Relaxed surfaces of Gd2Mo3O12 (P-421m)

Miller indices refer to the conventional cell with roughly a = 7.4 Å, c = 10.7 Å. A slab's termination, or an adsorbate's site, needn't be the most stable one. Unless it was free, the lattice is the bulk crystal's, which may come from another functional.

A (102) slab (12 Gd, 18 Mo and 72 O atoms), relaxed in r2SCAN with the first 70 atoms held:
102
Lattice="7.4368 0 0 0 18.3049 0 0 0 32.58" pbc="T T F"
O 2.771 7.379 11.945
O 2.266 10.389 12.025
O 6.489 14.301 11.965
Gd 1.394 14.967 12.126
O 7.422 6.699 12.249
O 3.418 2.654 12.52
Mo 0 0.177 13.039
O 0.301 16.746 13.026
Mo 1.544 6.663 13.053
O 0.947 12.762 13.07
O 2.041 5.029 13.448
O 5.395 5.052 13.431
Mo 2.175 11.483 13.392
O 3.733 12.256 13.616
O 1.403 1.017 13.694
O 5.17 8.029 13.718
Gd 6.042 12.701 13.752
O 6.033 0.528 14.045
O 2.315 15.109 14.2
Gd 2.324 2.937 14.493
O 1.452 7.608 14.527
O 0.014 3.382 14.629
O 5.122 14.62 14.551
O 1.677 10.585 14.814
O 5.76 10.609 14.797
Mo 5.893 4.155 14.853
O 4.666 2.876 15.175
Mo 5.262 8.974 15.192
Mo 3.718 15.46 15.206
O 4.019 17.197 15.219
O 7.136 12.984 15.725
O 3.704 8.938 15.996
Gd 5.113 0.67 16.119
O 5.985 5.248 16.22
O 2.771 1.336 16.28
O 6.489 8.259 16.3
O 2.266 4.346 16.36
Gd 1.394 8.924 16.461
O 7.422 0.656 16.584
O 3.418 14.916 16.855
Mo 1.544 0.621 17.388
O 0.947 6.719 17.405
O 0.301 10.703 17.361
Mo 0 12.439 17.374
Mo 2.175 5.44 17.727
O 2.041 17.291 17.783
O 5.395 17.314 17.766
O 3.733 6.213 17.951
O 1.403 13.279 18.029
O 5.17 1.987 18.052
Gd 6.042 6.658 18.086
O 6.033 12.791 18.38
O 2.315 9.066 18.535
Gd 2.324 15.199 18.828
O 1.452 1.565 18.862
O 5.122 8.578 18.886
O 0.014 15.644 18.964
O 1.677 4.542 19.149
O 5.76 4.566 19.132
Mo 5.893 16.417 19.188
Mo 5.262 2.931 19.527
Mo 3.718 9.418 19.541
O 4.666 15.138 19.51
O 4.019 11.154 19.554
O 7.136 6.941 20.06
O 3.704 2.895 20.331
Gd 5.113 12.933 20.454
O 6.489 2.216 20.635
O 2.771 13.598 20.615
O 5.985 17.511 20.555
O 1.857 16.343 7.445
O 0.116 18.135 8.777
Mo 1.644 17.169 8.902
O 3.206 17.972 9.301
O 5.471 15.704 9.556
Gd 5.538 18.27 9.81
O 4.803 2.037 10.02
O 2.227 3.239 10.034
O 1.311 15.958 10.207
Mo 3.711 3.192 10.843
O 4.426 4.871 10.801
Mo 5.16 15.347 11.221
O 7.069 0.702 11.405
O 3.593 14.563 11.478
O 5.099 16.997 11.817
Gd 5.04 6.603 11.931
Gd 1.321 2.992 20.649
O 1.381 10.903 20.763
O 7.312 13.337 21.101
O 3.35 8.892 21.175
Mo 1.442 12.553 21.358
Mo 7.428 6.403 21.737
O 0.707 4.723 21.779
O 5.028 11.943 22.373
O 5.944 6.356 22.546
O 1.084 7.558 22.56
Gd 1.819 9.63 22.769
O 1.751 12.196 23.023
O 6.923 9.928 23.277
Mo 5.362 10.731 23.677
O 3.833 9.765 23.802
O 5.575 11.555 25.135

A (201) slab (20 Gd, 30 Mo and 120 O atoms), relaxed in r2SCAN with the first 66 atoms held:
170
Lattice="7.4368 0 0 0 22.5987 0 0 0 34.3949" pbc="T T F"
O 1.403 8.693 13.739
Mo 5.262 3.539 13.896
O 4.666 11.065 13.88
O 2.266 12.949 14.003
O 1.452 2.039 14.139
Gd 6.042 15.834 14.085
O 3.733 15.391 14.23
O 6.033 8.495 14.307
Mo 2.175 14.631 14.492
O 3.704 3.972 14.574
O 0.301 6.201 14.675
O 2.041 21.907 14.74
O 5.395 21.917 14.713
Gd 1.394 4.228 14.962
O 6.489 3.592 15.214
O 3.418 19.431 15.348
O 7.136 17.201 15.536
O 2.771 10.441 15.67
Gd 5.113 9.805 15.921
O 5.76 14.724 16.144
O 4.019 7.832 16.209
O 1.677 14.715 16.171
O 7.422 10.061 16.31
Mo 5.893 22.001 16.392
O 2.315 5.538 16.577
O 5.17 11.994 16.745
O 0.014 21.24 16.654
Gd 2.324 20.798 16.799
O 5.985 1.084 16.881
O 0.947 2.968 17.003
Mo 1.544 10.494 16.988
O 5.122 5.34 17.145
Mo 3.718 6.405 17.197
Mo 0 17.704 17.197
O 1.403 18.768 17.25
Mo 5.262 13.615 17.407
O 4.666 21.141 17.392
O 2.266 0.426 17.514
Gd 6.042 3.311 17.596
O 1.452 12.115 17.65
O 3.733 2.868 17.741
O 6.033 18.57 17.818
Mo 2.175 2.108 18.003
O 3.704 14.048 18.085
O 5.395 9.394 18.224
O 0.301 16.277 18.186
O 2.041 9.384 18.251
Gd 1.394 14.304 18.474
O 6.489 13.667 18.725
O 3.418 6.908 18.859
O 7.136 4.678 19.047
O 2.771 20.517 19.181
Gd 5.113 19.88 19.433
O 1.677 2.192 19.682
O 5.76 2.201 19.655
O 4.019 17.908 19.72
O 7.422 20.137 19.821
Mo 5.893 9.478 19.903
O 2.315 15.614 20.088
O 0.014 8.717 20.165
Gd 2.324 8.275 20.31
O 5.17 22.069 20.256
O 5.985 11.16 20.392
O 0.947 13.044 20.514
Mo 1.544 20.57 20.499
O 5.122 15.416 20.656
O 5.48 1.804 7.694
O 7.064 20.154 8.321
O 3.018 12.942 8.839
O 4.591 10.375 8.985
O 0.113 12.494 8.959
Gd 5.276 12.449 9.123
O 2.476 8.488 9.174
Mo 5.937 1.854 9.325
O 5.538 17.449 9.293
O 0.167 1.241 9.538
O 5.297 14.647 9.557
Mo 1.57 13.02 9.848
O 5.809 3.53 9.873
O 5.096 7.677 9.921
Mo 3.898 9.006 9.934
Mo 0.191 20.189 9.913
Gd 2.37 0.743 9.994
O 1.631 21.288 9.954
O 0.699 5.3 10.07
O 4.729 0.788 10.244
O 2.337 2.934 10.393
O 1.315 14.68 10.39
Mo 5.184 16.217 10.394
O 0.698 18.537 10.426
Gd 5.911 5.737 10.646
O 3.549 5.484 10.754
Mo 2.048 4.597 10.963
O 3.545 16.45 11.044
O 6.348 20.863 10.963
O 1.858 11.997 11.248
O 5.515 12.025 11.272
Gd 1.334 16.728 11.501
O 3.487 9.563 11.595
O 6.424 16.24 11.745
O 7.081 7.139 12.034
O 2.835 0.404 12.174
Gd 5.22 22.26 12.344
O 1.601 4.552 12.667
O 5.715 4.701 12.666
O 4.009 20.375 12.688
O 0.041 0.03 12.769
Mo 5.954 11.937 12.982
O 2.213 18.143 13.068
O 5.202 1.93 13.191
Gd 2.357 10.701 13.193
O 0.03 11.112 13.238
Mo 1.58 0.432 13.488
O 0.938 15.489 13.489
O 6.092 13.574 13.566
O 5.038 17.852 13.62
Mo 7.432 7.628 13.685
Mo 3.667 18.947 13.672
Mo 7.385 5.162 20.723
Mo 3.714 16.481 20.71
O 1.32 6.257 20.775
O 2.374 10.535 20.827
Mo 5.299 1.078 20.907
O 4.656 8.62 20.906
O 3.748 12.997 21.158
Gd 6.075 13.407 21.202
O 1.484 22.179 21.204
O 5.931 5.965 21.327
Mo 2.235 12.171 21.413
O 3.76 1.48 21.626
O 0.291 3.733 21.707
O 1.997 19.407 21.729
O 5.319 19.556 21.728
Gd 1.501 1.849 22.051
O 6.553 1.106 22.221
O 3.363 16.97 22.361
O 2.706 7.868 22.65
O 7.207 14.544 22.8
Gd 5.053 7.38 22.894
O 1.796 12.081 23.123
O 5.577 12.111 23.147
O 7.263 7.659 23.35
O 2.63 3.245 23.433
Mo 5.767 19.511 23.432
O 7.268 18.625 23.641
Gd 2.193 18.372 23.749
O 4.417 5.571 23.969
Mo 1.466 7.89 24
O 5.034 9.428 24.005
O 6.055 21.175 24.001
O 1.01 0.722 24.151
O 4.417 18.808 24.325
Gd 6.089 0.767 24.401
O 5.35 2.82 24.441
Mo 3.91 3.919 24.482
Mo 5.289 11.088 24.547
Mo 0.182 15.101 24.461
O 1.379 16.432 24.473
O 2.092 20.579 24.521
O 1.58 9.458 24.84
O 3.885 0.269 24.857
O 1.819 6.656 25.1
Mo 2.219 22.255 25.07
O 6.197 15.617 25.223
Gd 1.558 11.657 25.272
O 3.832 11.614 25.436
O 0.877 13.732 25.409
O 6.738 11.166 25.556
O 3.347 3.954 26.074
O 1.763 22.304 26.701
